Relaxed crystal structures

AlN (Fm-3m), relaxed in PBEsol:
{"group": "Fm-3m", "cell": {"a": 4.045}, "sites": [["Al", "4a", 0, 0, 0], ["N", "4b", 0.5, 0.5, 0.5]]}

BP (Pa-3), relaxed in r2SCAN:
{"group": "Pa-3", "cell": {"a": 5.619}, "sites": [["B", "8c", 0.1537, 0.1537, 0.1537], ["P", "8c", 0.3487, 0.3487, 0.3487]]}

AlN (P3m1), relaxed in r2SCAN:
{"group": "P3m1", "cell": {"a": 3.007, "c": 4.969}, "sites": [["Al", "1a", 0, 0, 0], ["N", "1b", "1/3", "2/3", 0.3274], ["Al", "1c", "2/3", "1/3", 0.4825], ["N", "1c", "2/3", "1/3", 0.852]]}
